Relaxed structures from a DFT study of the reaction B2H6(g) → BH3* + BH3(g) (dissociative adsorption) at the two atoms of one dimer (bare Ge and bare Ge) on otherwise H-covered Si(001)-2×1

They can include metastable forms and reference structures, such as a clean host or a free molecule. Learned potentials proposed many of the starting structures, and made any amorphous part.

A slab (BGe2H49Si110), relaxed in r2SCAN+rVV10 with the first 64 atoms held:
162
Lattice="15.3748 0 0 0 15.3748 0 0 0 25" pbc="T T F"
H 1.922 0.789 6
H 5.766 0.789 6
H 9.609 0.789 6
H 13.453 0.789 6
H 1.922 3.055 6
H 5.766 3.055 6
H 9.609 3.055 6
H 13.453 3.055 6
H 1.922 4.633 6
H 5.766 4.633 6
H 9.609 4.633 6
H 13.453 4.633 6
H 1.922 6.899 6
H 5.766 6.899 6
H 9.609 6.899 6
H 13.453 6.899 6
H 1.922 8.476 6
H 5.766 8.476 6
H 9.609 8.476 6
H 13.453 8.476 6
H 1.922 10.742 6
H 5.766 10.742 6
H 9.609 10.742 6
H 13.453 10.742 6
H 1.922 12.32 6
H 5.766 12.32 6
H 9.609 12.32 6
H 13.453 12.32 6
H 1.922 14.586 6
H 5.766 14.586 6
H 9.609 14.586 6
H 13.453 14.586 6
Si 1.922 1.922 6.968
Si 5.766 1.922 6.968
Si 9.609 1.922 6.968
Si 13.453 1.922 6.968
Si 1.922 5.766 6.968
Si 5.766 5.766 6.968
Si 9.609 5.766 6.968
Si 13.453 5.766 6.968
Si 1.922 9.609 6.968
Si 5.766 9.609 6.968
Si 9.609 9.609 6.968
Si 13.453 9.609 6.968
Si 1.922 13.453 6.968
Si 5.766 13.453 6.968
Si 9.609 13.453 6.968
Si 13.453 13.453 6.968
Si 0 1.922 8.327
Si 3.844 1.922 8.327
Si 7.687 1.922 8.327
Si 11.531 1.922 8.327
Si 0 5.766 8.327
Si 3.844 5.766 8.327
Si 7.687 5.766 8.327
Si 11.531 5.766 8.327
Si 0 9.609 8.327
Si 3.844 9.609 8.327
Si 7.687 9.609 8.327
Si 11.531 9.609 8.327
Si 0 13.453 8.327
Si 3.844 13.453 8.327
Si 7.687 13.453 8.327
Si 11.531 13.453 8.327
Si 3.877 0 9.684
Si 7.656 0 9.684
Si 11.565 0 9.684
Si 15.343 0 9.683
Si 3.873 3.843 9.682
Si 7.651 3.842 9.678
Si 11.569 3.841 9.678
Si 15.341 3.844 9.684
Si 3.879 7.687 9.689
Si 7.663 7.687 9.691
Si 11.559 7.687 9.693
Si 15.337 7.687 9.688
Si 3.874 11.532 9.682
Si 7.651 11.533 9.678
Si 11.569 11.534 9.678
Si 15.342 11.531 9.684
Si 9.611 3.832 10.937
Si 9.611 11.542 10.937
Si 1.922 0 10.958
Si 9.61 0 10.959
Si 1.921 3.844 10.959
Si 1.92 7.687 10.96
Si 9.609 7.687 10.985
Si 1.921 11.531 10.959
Si 5.767 0 11.126
Si 13.455 0 11.124
Si 5.763 3.839 11.121
Si 13.453 3.844 11.126
Si 5.774 7.687 11.132
Si 13.448 7.687 11.137
Si 5.763 11.536 11.121
Si 13.454 11.53 11.126
Si 1.922 1.922 12.274
Si 9.612 1.923 12.269
Si 9.623 5.735 12.272
Si 1.919 5.765 12.276
Si 1.919 9.609 12.276
Si 9.623 9.64 12.272
Si 1.922 13.453 12.274
Si 9.613 13.451 12.269
Si 5.765 1.921 12.529
Si 13.455 1.921 12.525
Si 5.757 5.757 12.527
Si 13.445 5.759 12.537
Si 5.757 9.618 12.527
Si 13.445 9.616 12.537
Si 5.765 13.453 12.529
Si 13.455 13.454 12.525
Si 0.11 1.922 13.768
Si 3.734 1.922 13.769
Si 7.801 1.914 13.763
Si 11.425 1.918 13.762
Si 7.795 5.669 13.753
Si 11.415 5.742 13.785
Si 0.106 5.765 13.77
Si 3.73 5.764 13.772
Si 0.106 9.61 13.77
Si 3.73 9.611 13.772
Si 11.416 9.633 13.785
Si 7.796 9.706 13.753
Si 0.11 13.453 13.768
Si 3.734 13.453 13.769
Si 7.801 13.46 13.763
Si 11.425 13.457 13.762
Ge 8.538 7.687 14.756
Si 0.717 0 14.987
Si 3.126 0 14.988
Si 8.411 0 14.983
Si 10.818 0 14.981
Si 0.716 3.843 14.989
Si 3.124 3.841 14.991
Si 8.426 3.801 15.021
Si 10.831 3.821 15.008
Si 0.715 7.687 14.99
Si 3.124 7.687 14.99
Si 0.716 11.532 14.989
Si 3.124 11.534 14.991
Si 8.426 11.574 15.021
Si 10.831 11.553 15.008
Ge 11.01 7.688 15.119
H 0.182 0 16.381
H 3.662 0 16.381
H 7.872 0 16.375
H 11.355 0 16.374
H 0.18 3.84 16.383
H 3.661 3.842 16.384
H 7.866 3.812 16.404
H 11.371 3.808 16.399
H 0.183 7.687 16.384
H 3.662 7.688 16.383
H 8.337 7.686 16.431
H 0.18 11.534 16.383
H 3.661 11.533 16.384
H 7.866 11.562 16.404
H 11.371 11.567 16.399
B 9.697 7.689 16.779
H 9.723 6.642 17.357
H 9.721 8.737 17.353

A slab (B2Ge2H52Si110), relaxed in r2SCAN+rVV10 with the first 64 atoms held:
166
Lattice="15.3748 0 0 0 15.3748 0 0 0 27.5" pbc="T T F"
H 1.922 0.789 6
H 5.766 0.789 6
H 9.609 0.789 6
H 13.453 0.789 6
H 1.922 3.055 6
H 5.766 3.055 6
H 9.609 3.055 6
H 13.453 3.055 6
H 1.922 4.633 6
H 5.766 4.633 6
H 9.609 4.633 6
H 13.453 4.633 6
H 1.922 6.899 6
H 5.766 6.899 6
H 9.609 6.899 6
H 13.453 6.899 6
H 1.922 8.476 6
H 5.766 8.476 6
H 9.609 8.476 6
H 13.453 8.476 6
H 1.922 10.742 6
H 5.766 10.742 6
H 9.609 10.742 6
H 13.453 10.742 6
H 1.922 12.32 6
H 5.766 12.32 6
H 9.609 12.32 6
H 13.453 12.32 6
H 1.922 14.586 6
H 5.766 14.586 6
H 9.609 14.586 6
H 13.453 14.586 6
Si 1.922 1.922 6.968
Si 5.766 1.922 6.968
Si 9.609 1.922 6.968
Si 13.453 1.922 6.968
Si 1.922 5.766 6.968
Si 5.766 5.766 6.968
Si 9.609 5.766 6.968
Si 13.453 5.766 6.968
Si 1.922 9.609 6.968
Si 5.766 9.609 6.968
Si 9.609 9.609 6.968
Si 13.453 9.609 6.968
Si 1.922 13.453 6.968
Si 5.766 13.453 6.968
Si 9.609 13.453 6.968
Si 13.453 13.453 6.968
Si 0 1.922 8.327
Si 3.844 1.922 8.327
Si 7.687 1.922 8.327
Si 11.531 1.922 8.327
Si 0 5.766 8.327
Si 3.844 5.766 8.327
Si 7.687 5.766 8.327
Si 11.531 5.766 8.327
Si 0 9.609 8.327
Si 3.844 9.609 8.327
Si 7.687 9.609 8.327
Si 11.531 9.609 8.327
Si 0 13.453 8.327
Si 3.844 13.453 8.327
Si 7.687 13.453 8.327
Si 11.531 13.453 8.327
Si 3.878 0 9.685
Si 7.656 0 9.684
Si 11.567 0 9.683
Si 15.344 0 9.683
Si 3.873 3.843 9.683
Si 7.654 3.844 9.684
Si 11.563 3.844 9.685
Si 15.339 3.844 9.684
Si 3.875 7.687 9.684
Si 7.66 7.687 9.685
Si 11.568 7.687 9.685
Si 15.339 7.687 9.685
Si 3.874 11.532 9.683
Si 7.654 11.531 9.684
Si 11.564 11.531 9.684
Si 15.339 11.531 9.684
Si 1.923 0 10.959
Si 9.612 -0.001 10.955
Si 1.92 3.844 10.958
Si 9.607 3.843 10.96
Si 1.92 7.688 10.959
Si 9.613 7.688 10.961
Si 1.92 11.532 10.957
Si 9.609 11.533 10.958
Si 5.768 -0.001 11.127
Si 13.457 0 11.123
Si 5.763 3.839 11.123
Si 13.451 3.846 11.127
Si 5.768 7.688 11.121
Si 13.455 7.687 11.132
Si 5.763 11.535 11.123
Si 13.451 11.528 11.127
Si 1.923 1.922 12.275
Si 9.615 1.919 12.272
Si 1.917 5.765 12.274
Si 9.651 5.769 12.283
Si 1.918 9.611 12.274
Si 9.651 9.609 12.28
Si 1.922 13.453 12.274
Si 9.614 13.454 12.273
Si 5.767 1.921 12.531
Si 13.455 1.921 12.523
Si 5.753 5.766 12.519
Si 13.435 5.764 12.533
Si 5.753 9.609 12.52
Si 13.436 9.611 12.533
Si 5.768 13.452 12.532
Si 13.454 13.454 12.522
Si 7.788 5.707 13.747
Si 7.79 9.666 13.741
Si 0.109 1.922 13.767
Si 3.735 1.921 13.769
Si 7.803 1.914 13.765
Si 11.428 1.922 13.765
Si 0.098 5.763 13.76
Si 3.728 5.766 13.773
Si 11.43 5.83 13.813
Si 11.43 9.545 13.811
Si 0.098 9.612 13.759
Si 3.729 9.611 13.772
Si 0.109 13.453 13.766
Si 3.735 13.453 13.769
Si 7.803 13.456 13.769
Si 11.428 13.451 13.765
Ge 8.723 7.69 14.708
Si 0.717 0 14.986
Si 3.125 0 14.988
Si 8.416 -0.001 14.989
Si 10.824 0 14.983
Si 0.713 3.846 14.986
Si 3.122 3.842 14.989
Si 8.443 3.822 14.986
Si 10.851 3.859 14.972
Si 0.695 7.687 14.975
Si 3.098 7.69 14.982
Si 0.713 11.529 14.985
Si 3.121 11.533 14.989
Si 8.442 11.545 14.989
Si 10.851 11.514 14.972
Ge 11.129 7.687 15.408
H 0.183 -0.001 16.38
H 3.661 0 16.382
H 7.877 0.001 16.382
H 11.357 0.001 16.378
H 0.18 3.845 16.381
H 3.662 3.846 16.383
H 7.886 3.843 16.371
H 11.359 3.832 16.377
H 0.17 7.687 16.373
H 3.599 7.691 16.387
H 0.179 11.529 16.379
H 3.658 11.53 16.383
H 7.887 11.514 16.376
H 11.361 11.542 16.376
H 6.162 6.572 16.614
H 6.021 8.613 16.627
H 7.884 7.69 16.708
B 6.701 7.705 16.975
B 6.105 6.366 17.924
H 6.868 5.511 18.224
H 4.96 6.349 18.236
H 6.609 7.542 18.269

A slab (B2Ge2H52Si110), relaxed in r2SCAN+rVV10 with the first 64 atoms held:
166
Lattice="15.3748 0 0 0 15.3748 0 0 0 27.5" pbc="T T F"
H 1.922 0.789 6
H 5.766 0.789 6
H 9.609 0.789 6
H 13.453 0.789 6
H 1.922 3.055 6
H 5.766 3.055 6
H 9.609 3.055 6
H 13.453 3.055 6
H 1.922 4.633 6
H 5.766 4.633 6
H 9.609 4.633 6
H 13.453 4.633 6
H 1.922 6.899 6
H 5.766 6.899 6
H 9.609 6.899 6
H 13.453 6.899 6
H 1.922 8.476 6
H 5.766 8.476 6
H 9.609 8.476 6
H 13.453 8.476 6
H 1.922 10.742 6
H 5.766 10.742 6
H 9.609 10.742 6
H 13.453 10.742 6
H 1.922 12.32 6
H 5.766 12.32 6
H 9.609 12.32 6
H 13.453 12.32 6
H 1.922 14.586 6
H 5.766 14.586 6
H 9.609 14.586 6
H 13.453 14.586 6
Si 1.922 1.922 6.968
Si 5.766 1.922 6.968
Si 9.609 1.922 6.968
Si 13.453 1.922 6.968
Si 1.922 5.766 6.968
Si 5.766 5.766 6.968
Si 9.609 5.766 6.968
Si 13.453 5.766 6.968
Si 1.922 9.609 6.968
Si 5.766 9.609 6.968
Si 9.609 9.609 6.968
Si 13.453 9.609 6.968
Si 1.922 13.453 6.968
Si 5.766 13.453 6.968
Si 9.609 13.453 6.968
Si 13.453 13.453 6.968
Si 0 1.922 8.327
Si 3.844 1.922 8.327
Si 7.687 1.922 8.327
Si 11.531 1.922 8.327
Si 0 5.766 8.327
Si 3.844 5.766 8.327
Si 7.687 5.766 8.327
Si 11.531 5.766 8.327
Si 0 9.609 8.327
Si 3.844 9.609 8.327
Si 7.687 9.609 8.327
Si 11.531 9.609 8.327
Si 0 13.453 8.327
Si 3.844 13.453 8.327
Si 7.687 13.453 8.327
Si 11.531 13.453 8.327
Si 3.875 0 9.682
Si 7.652 0 9.682
Si 11.563 0 9.684
Si 15.341 0 9.685
Si 3.88 3.844 9.685
Si 7.653 3.844 9.684
Si 11.563 3.844 9.684
Si 15.346 3.843 9.682
Si 3.88 7.687 9.685
Si 7.65 7.688 9.685
Si 11.558 7.688 9.685
Si 15.344 7.688 9.684
Si 3.88 11.53 9.685
Si 7.655 11.53 9.685
Si 11.564 11.531 9.684
Si 15.346 11.532 9.683
Si 1.921 0 10.958
Si 9.607 0.001 10.955
Si 1.924 3.844 10.958
Si 9.609 3.841 10.957
Si 1.923 7.688 10.958
Si 9.605 7.687 10.961
Si 1.925 11.531 10.958
Si 9.611 11.53 10.96
Si 5.762 0.001 11.122
Si 13.451 0 11.127
Si 5.767 3.849 11.13
Si 13.456 3.838 11.12
Si 5.764 7.687 11.133
Si 13.45 7.689 11.12
Si 5.768 11.526 11.13
Si 13.456 11.536 11.121
Si 1.921 1.922 12.274
Si 9.604 1.92 12.273
Si 1.926 5.766 12.274
Si 9.565 5.765 12.278
Si 1.926 9.61 12.275
Si 9.57 9.606 12.285
Si 1.922 13.453 12.274
Si 9.603 13.455 12.27
Si 5.764 1.921 12.523
Si 13.451 1.922 12.531
Si 5.783 5.767 12.538
Si 13.465 5.764 12.514
Si 5.783 9.607 12.538
Si 13.466 9.612 12.519
Si 5.763 13.455 12.521
Si 13.453 13.453 12.53
Si 11.429 5.705 13.733
Si 11.434 9.667 13.748
Si 0.109 1.921 13.768
Si 3.735 1.922 13.766
Si 7.791 1.924 13.765
Si 11.416 1.919 13.768
Si 0.113 5.763 13.768
Si 3.742 5.765 13.763
Si 7.792 5.831 13.816
Si 7.792 9.542 13.816
Si 0.115 9.613 13.773
Si 3.743 9.609 13.763
Si 0.11 13.453 13.769
Si 3.736 13.454 13.765
Si 7.789 13.454 13.762
Si 11.416 13.463 13.763
Ge 10.509 7.683 14.705
Si 0.719 0 14.988
Si 3.127 0 14.986
Si 8.395 0.001 14.983
Si 10.803 0.002 14.989
Si 0.721 3.842 14.987
Si 3.13 3.846 14.985
Si 10.778 3.829 14.988
Si 8.37 3.86 14.973
Si 0.729 7.687 14.981
Si 3.136 7.687 14.983
Si 0.726 11.535 14.99
Si 3.133 11.53 14.984
Si 8.363 11.517 14.969
Si 10.77 11.555 14.979
Ge 8.105 7.686 15.415
H 13.398 9.583 16.186
H 0.183 0 16.381
H 3.662 0 16.38
H 7.861 -0.001 16.378
H 11.341 -0.001 16.381
H 0.183 3.845 16.381
H 3.662 3.844 16.38
H 7.86 3.831 16.378
H 11.335 3.862 16.373
H 0.205 7.681 16.382
H 3.661 7.687 16.38
H 0.195 11.536 16.385
H 3.667 11.533 16.378
H 7.86 11.546 16.376
H 11.318 11.54 16.371
H 11.62 7.385 16.527
B 13.079 9.31 17.298
H 11.754 9.257 17.377
B 11.978 7.982 17.519
H 13.281 8.017 17.508
H 13.481 9.908 18.241
H 11.583 7.616 18.575

A slab (B2Ge2H52Si110), relaxed in r2SCAN+rVV10 with the first 64 atoms held:
166
Lattice="15.3748 0 0 0 15.3748 0 0 0 27.5" pbc="T T F"
H 1.922 0.789 6
H 5.766 0.789 6
H 9.609 0.789 6
H 13.453 0.789 6
H 1.922 3.055 6
H 5.766 3.055 6
H 9.609 3.055 6
H 13.453 3.055 6
H 1.922 4.633 6
H 5.766 4.633 6
H 9.609 4.633 6
H 13.453 4.633 6
H 1.922 6.899 6
H 5.766 6.899 6
H 9.609 6.899 6
H 13.453 6.899 6
H 1.922 8.476 6
H 5.766 8.476 6
H 9.609 8.476 6
H 13.453 8.476 6
H 1.922 10.742 6
H 5.766 10.742 6
H 9.609 10.742 6
H 13.453 10.742 6
H 1.922 12.32 6
H 5.766 12.32 6
H 9.609 12.32 6
H 13.453 12.32 6
H 1.922 14.586 6
H 5.766 14.586 6
H 9.609 14.586 6
H 13.453 14.586 6
Si 1.922 1.922 6.968
Si 5.766 1.922 6.968
Si 9.609 1.922 6.968
Si 13.453 1.922 6.968
Si 1.922 5.766 6.968
Si 5.766 5.766 6.968
Si 9.609 5.766 6.968
Si 13.453 5.766 6.968
Si 1.922 9.609 6.968
Si 5.766 9.609 6.968
Si 9.609 9.609 6.968
Si 13.453 9.609 6.968
Si 1.922 13.453 6.968
Si 5.766 13.453 6.968
Si 9.609 13.453 6.968
Si 13.453 13.453 6.968
Si 0 1.922 8.327
Si 3.844 1.922 8.327
Si 7.687 1.922 8.327
Si 11.531 1.922 8.327
Si 0 5.766 8.327
Si 3.844 5.766 8.327
Si 7.687 5.766 8.327
Si 11.531 5.766 8.327
Si 0 9.609 8.327
Si 3.844 9.609 8.327
Si 7.687 9.609 8.327
Si 11.531 9.609 8.327
Si 0 13.453 8.327
Si 3.844 13.453 8.327
Si 7.687 13.453 8.327
Si 11.531 13.453 8.327
Si 3.877 0 9.684
Si 7.656 0 9.683
Si 11.568 0 9.682
Si 15.344 0 9.682
Si 3.872 3.842 9.682
Si 7.655 3.844 9.684
Si 11.565 3.844 9.684
Si 15.338 3.844 9.685
Si 3.874 7.688 9.684
Si 7.66 7.688 9.685
Si 11.568 7.688 9.686
Si 15.339 7.688 9.685
Si 3.873 11.532 9.683
Si 7.655 11.53 9.685
Si 11.564 11.53 9.685
Si 15.339 11.53 9.685
Si 1.923 -0.001 10.958
Si 9.612 0.002 10.953
Si 1.919 3.843 10.957
Si 9.61 3.842 10.958
Si 1.92 7.687 10.959
Si 9.612 7.688 10.962
Si 1.92 11.53 10.959
Si 9.608 11.531 10.96
Si 5.767 0.001 11.126
Si 13.457 0 11.123
Si 5.762 3.837 11.119
Si 13.451 3.849 11.13
Si 5.768 7.688 11.119
Si 13.455 7.687 11.133
Si 5.762 11.536 11.121
Si 13.452 11.526 11.131
Si 1.922 1.921 12.274
Si 9.615 1.921 12.273
Si 1.917 5.765 12.273
Si 9.651 5.766 12.279
Si 1.919 9.608 12.276
Si 9.651 9.608 12.286
Si 1.923 13.452 12.274
Si 9.618 13.457 12.269
Si 5.767 1.922 12.53
Si 13.455 1.921 12.523
Si 5.75 5.764 12.513
Si 13.435 5.767 12.538
Si 5.751 9.61 12.519
Si 13.437 9.608 12.539
Si 5.766 13.454 12.528
Si 13.456 13.454 12.522
Si 7.785 5.705 13.731
Si 7.784 9.668 13.746
Si 0.109 1.921 13.766
Si 3.735 1.921 13.767
Si 7.802 1.919 13.767
Si 11.428 1.925 13.765
Si 0.101 5.765 13.763
Si 3.729 5.763 13.768
Si 11.426 5.833 13.816
Si 11.428 9.541 13.818
Si 0.102 9.608 13.765
Si 3.73 9.608 13.774
Si 0.11 13.452 13.767
Si 3.735 13.452 13.769
Si 7.803 13.466 13.757
Si 11.429 13.454 13.763
Ge 8.707 7.681 14.706
Si 0.717 0 14.986
Si 3.126 0 14.988
Si 8.415 0.002 14.987
Si 10.823 0.001 14.983
Si 0.714 3.845 14.985
Si 3.122 3.841 14.987
Si 8.44 3.83 14.986
Si 10.848 3.861 14.973
Si 0.709 7.685 14.984
Si 3.116 7.683 14.987
Si 0.715 11.528 14.986
Si 3.124 11.532 14.99
Si 10.853 11.517 14.969
Si 8.445 11.56 14.975
Ge 11.113 7.686 15.42
H 0.183 -0.001 16.38
H 3.662 0.001 16.381
H 11.356 0 16.378
H 0.182 3.843 16.38
H 3.66 3.845 16.38
H 11.356 3.832 16.377
H 7.882 3.86 16.372
H 0.18 7.685 16.38
H 3.642 7.676 16.384
H 0.182 11.531 16.381
H 3.662 11.531 16.384
H 11.352 11.547 16.378
H 7.892 11.556 16.364
H 7.875 15.371 16.38
H 7.564 7.474 16.521
H 6.034 8.878 16.604
B 7.018 8.41 17.072
H 7.892 9.343 17.318
H 6.805 8.033 18.307
B 7.717 8.955 18.573
H 8.708 8.429 18.957
H 7.185 9.841 19.155

A slab (BGe2H49Si110), relaxed in r2SCAN+rVV10 with the first 64 atoms held:
162
Lattice="15.3748 0 0 0 15.3748 0 0 0 27.5" pbc="T T F"
H 1.922 0.789 6
H 5.766 0.789 6
H 9.609 0.789 6
H 13.453 0.789 6
H 1.922 3.055 6
H 5.766 3.055 6
H 9.609 3.055 6
H 13.453 3.055 6
H 1.922 4.633 6
H 5.766 4.633 6
H 9.609 4.633 6
H 13.453 4.633 6
H 1.922 6.899 6
H 5.766 6.899 6
H 9.609 6.899 6
H 13.453 6.899 6
H 1.922 8.476 6
H 5.766 8.476 6
H 9.609 8.476 6
H 13.453 8.476 6
H 1.922 10.742 6
H 5.766 10.742 6
H 9.609 10.742 6
H 13.453 10.742 6
H 1.922 12.32 6
H 5.766 12.32 6
H 9.609 12.32 6
H 13.453 12.32 6
H 1.922 14.586 6
H 5.766 14.586 6
H 9.609 14.586 6
H 13.453 14.586 6
Si 1.922 1.922 6.968
Si 5.766 1.922 6.968
Si 9.609 1.922 6.968
Si 13.453 1.922 6.968
Si 1.922 5.766 6.968
Si 5.766 5.766 6.968
Si 9.609 5.766 6.968
Si 13.453 5.766 6.968
Si 1.922 9.609 6.968
Si 5.766 9.609 6.968
Si 9.609 9.609 6.968
Si 13.453 9.609 6.968
Si 1.922 13.453 6.968
Si 5.766 13.453 6.968
Si 9.609 13.453 6.968
Si 13.453 13.453 6.968
Si 0 1.922 8.327
Si 3.844 1.922 8.327
Si 7.687 1.922 8.327
Si 11.531 1.922 8.327
Si 0 5.766 8.327
Si 3.844 5.766 8.327
Si 7.687 5.766 8.327
Si 11.531 5.766 8.327
Si 0 9.609 8.327
Si 3.844 9.609 8.327
Si 7.687 9.609 8.327
Si 11.531 9.609 8.327
Si 0 13.453 8.327
Si 3.844 13.453 8.327
Si 7.687 13.453 8.327
Si 11.531 13.453 8.327
Si 3.874 0 9.683
Si 7.65 0 9.683
Si 11.564 0 9.684
Si 15.341 0 9.685
Si 3.877 3.843 9.682
Si 7.655 3.847 9.689
Si 11.565 3.844 9.684
Si 15.349 3.842 9.68
Si 3.876 7.687 9.684
Si 7.646 7.687 9.685
Si 11.56 7.687 9.685
Si 15.345 7.687 9.683
Si 3.877 11.532 9.682
Si 7.655 11.528 9.689
Si 11.566 11.53 9.684
Si 15.349 11.533 9.68
Si 1.921 0 10.959
Si 9.607 0 10.953
Si 1.925 3.843 10.959
Si 9.616 3.843 10.966
Si 1.923 7.687 10.961
Si 9.603 7.687 10.958
Si 1.925 11.531 10.959
Si 9.616 11.532 10.966
Si 5.76 0 11.124
Si 13.451 0 11.128
Si 5.76 3.844 11.127
Si 13.459 3.832 11.115
Si 5.759 7.687 11.133
Si 13.452 7.687 11.119
Si 5.76 11.531 11.127
Si 13.459 11.542 11.116
Si 1.921 1.921 12.275
Si 9.604 1.917 12.275
Si 1.926 5.765 12.275
Si 9.568 5.777 12.291
Si 1.926 9.61 12.276
Si 9.568 9.598 12.29
Si 1.921 13.453 12.275
Si 9.603 13.457 12.275
Si 5.76 1.92 12.525
Si 13.452 1.921 12.532
Si 5.757 5.761 12.53
Si 13.477 5.757 12.505
Si 5.757 9.614 12.53
Si 13.477 9.618 12.506
Si 5.76 13.455 12.525
Si 13.452 13.454 12.532
Si 11.458 5.697 13.747
Si 11.458 9.678 13.747
Si 0.11 1.921 13.769
Si 3.732 1.923 13.77
Si 7.789 1.92 13.764
Si 11.416 1.915 13.767
Si 0.115 5.761 13.768
Si 3.731 5.769 13.777
Si 7.765 5.785 13.796
Si 0.115 9.613 13.768
Si 3.731 9.606 13.777
Si 7.766 9.59 13.795
Si 0.11 13.453 13.769
Si 3.732 13.452 13.77
Si 7.789 13.454 13.764
Si 11.416 13.46 13.767
Ge 10.561 7.688 14.665
Si 0.717 0 14.989
Si 3.126 0 14.989
Si 8.394 0 14.986
Si 10.803 0 14.992
Si 0.719 3.841 14.991
Si 3.127 3.844 14.993
Si 8.365 3.845 14.988
Si 10.772 3.821 14.993
Si 0.711 7.687 14.984
Si 3.119 7.687 15.002
Si 0.719 11.534 14.991
Si 3.127 11.531 14.993
Si 8.365 11.529 14.988
Si 10.772 11.554 14.993
Ge 8.121 7.687 15.256
H 0.179 0 16.382
H 3.66 0 16.382
H 7.858 0 16.378
H 11.342 0 16.384
H 0.175 3.844 16.381
H 3.66 3.84 16.386
H 7.85 3.821 16.386
H 11.334 3.853 16.374
H 0.162 7.687 16.372
H 3.63 7.687 16.4
H 0.175 11.53 16.381
H 3.66 11.535 16.386
H 11.334 11.523 16.374
H 7.85 11.553 16.386
H 6.184 7.707 16.895
B 7.361 7.698 17.201
H 7.746 6.669 17.698
H 7.763 8.724 17.69

A slab (BGe2H49Si110), relaxed in r2SCAN+rVV10 with the first 64 atoms held:
162
Lattice="15.3748 0 0 0 15.3748 0 0 0 27.5" pbc="T T F"
H 1.922 0.789 6
H 5.766 0.789 6
H 9.609 0.789 6
H 13.453 0.789 6
H 1.922 3.055 6
H 5.766 3.055 6
H 9.609 3.055 6
H 13.453 3.055 6
H 1.922 4.633 6
H 5.766 4.633 6
H 9.609 4.633 6
H 13.453 4.633 6
H 1.922 6.899 6
H 5.766 6.899 6
H 9.609 6.899 6
H 13.453 6.899 6
H 1.922 8.476 6
H 5.766 8.476 6
H 9.609 8.476 6
H 13.453 8.476 6
H 1.922 10.742 6
H 5.766 10.742 6
H 9.609 10.742 6
H 13.453 10.742 6
H 1.922 12.32 6
H 5.766 12.32 6
H 9.609 12.32 6
H 13.453 12.32 6
H 1.922 14.586 6
H 5.766 14.586 6
H 9.609 14.586 6
H 13.453 14.586 6
Si 1.922 1.922 6.968
Si 5.766 1.922 6.968
Si 9.609 1.922 6.968
Si 13.453 1.922 6.968
Si 1.922 5.766 6.968
Si 5.766 5.766 6.968
Si 9.609 5.766 6.968
Si 13.453 5.766 6.968
Si 1.922 9.609 6.968
Si 5.766 9.609 6.968
Si 9.609 9.609 6.968
Si 13.453 9.609 6.968
Si 1.922 13.453 6.968
Si 5.766 13.453 6.968
Si 9.609 13.453 6.968
Si 13.453 13.453 6.968
Si 0 1.922 8.327
Si 3.844 1.922 8.327
Si 7.687 1.922 8.327
Si 11.531 1.922 8.327
Si 0 5.766 8.327
Si 3.844 5.766 8.327
Si 7.687 5.766 8.327
Si 11.531 5.766 8.327
Si 0 9.609 8.327
Si 3.844 9.609 8.327
Si 7.687 9.609 8.327
Si 11.531 9.609 8.327
Si 0 13.453 8.327
Si 3.844 13.453 8.327
Si 7.687 13.453 8.327
Si 11.531 13.453 8.327
Si 3.874 0 9.683
Si 7.65 0 9.683
Si 11.563 0 9.684
Si 15.341 0 9.685
Si 3.876 3.843 9.682
Si 7.655 3.847 9.689
Si 11.566 3.844 9.684
Si 15.348 3.842 9.682
Si 3.876 7.687 9.684
Si 7.646 7.687 9.685
Si 11.562 7.687 9.684
Si 15.346 7.687 9.684
Si 3.876 11.532 9.682
Si 7.655 11.528 9.689
Si 11.566 11.53 9.684
Si 15.348 11.532 9.682
Si 1.92 0 10.959
Si 9.606 0 10.954
Si 1.924 3.844 10.96
Si 9.617 3.842 10.964
Si 1.923 7.687 10.961
Si 9.605 7.687 10.955
Si 1.924 11.531 10.96
Si 9.617 11.533 10.964
Si 5.76 0 11.124
Si 13.451 0 11.128
Si 5.76 3.843 11.125
Si 13.459 3.835 11.119
Si 5.759 7.687 11.131
Si 13.452 7.687 11.12
Si 5.76 11.532 11.125
Si 13.459 11.54 11.119
Si 1.921 1.922 12.275
Si 9.603 1.917 12.276
Si 1.926 5.765 12.277
Si 9.571 5.776 12.285
Si 1.926 9.61 12.276
Si 9.57 9.598 12.285
Si 1.921 13.453 12.275
Si 9.603 13.457 12.276
Si 5.76 1.92 12.525
Si 13.452 1.921 12.532
Si 5.757 5.76 12.527
Si 13.475 5.761 12.511
Si 5.757 9.615 12.527
Si 13.476 9.614 12.511
Si 5.76 13.455 12.525
Si 13.452 13.454 12.532
Si 0.11 1.922 13.77
Si 3.731 1.923 13.77
Si 7.788 1.921 13.765
Si 11.416 1.916 13.767
Si 11.452 5.702 13.751
Si 0.117 5.764 13.771
Si 3.733 5.768 13.776
Si 7.768 5.786 13.786
Si 0.117 9.611 13.771
Si 3.733 9.607 13.776
Si 7.768 9.589 13.787
Si 11.453 9.674 13.751
Si 0.11 13.453 13.77
Si 3.731 13.452 13.77
Si 7.788 13.454 13.765
Si 11.416 13.46 13.767
Ge 10.541 7.688 14.677
Si 0.718 0 14.99
Si 3.126 0 14.989
Si 8.393 0 14.986
Si 10.802 0 14.993
Si 0.72 3.841 14.992
Si 3.129 3.844 14.994
Si 8.364 3.849 14.985
Si 10.771 3.822 14.992
Si 0.72 7.687 14.989
Si 3.13 7.688 15.004
Si 0.72 11.534 14.992
Si 3.129 11.531 14.994
Si 8.364 11.526 14.985
Si 10.771 11.554 14.992
Ge 8.095 7.687 15.254
H 0.179 0 16.382
H 3.661 0 16.382
H 7.858 0 16.379
H 11.341 0 16.385
H 0.177 3.843 16.382
H 3.662 3.84 16.386
H 7.848 3.833 16.384
H 11.33 3.854 16.374
H 0.17 7.687 16.377
H 3.655 7.688 16.398
H 0.177 11.531 16.382
H 3.662 11.535 16.386
H 7.849 11.542 16.384
H 11.33 11.523 16.374
H 6.531 6.676 17.077
H 6.583 8.72 17.116
B 7.201 7.681 17.166
H 8.089 7.642 17.978
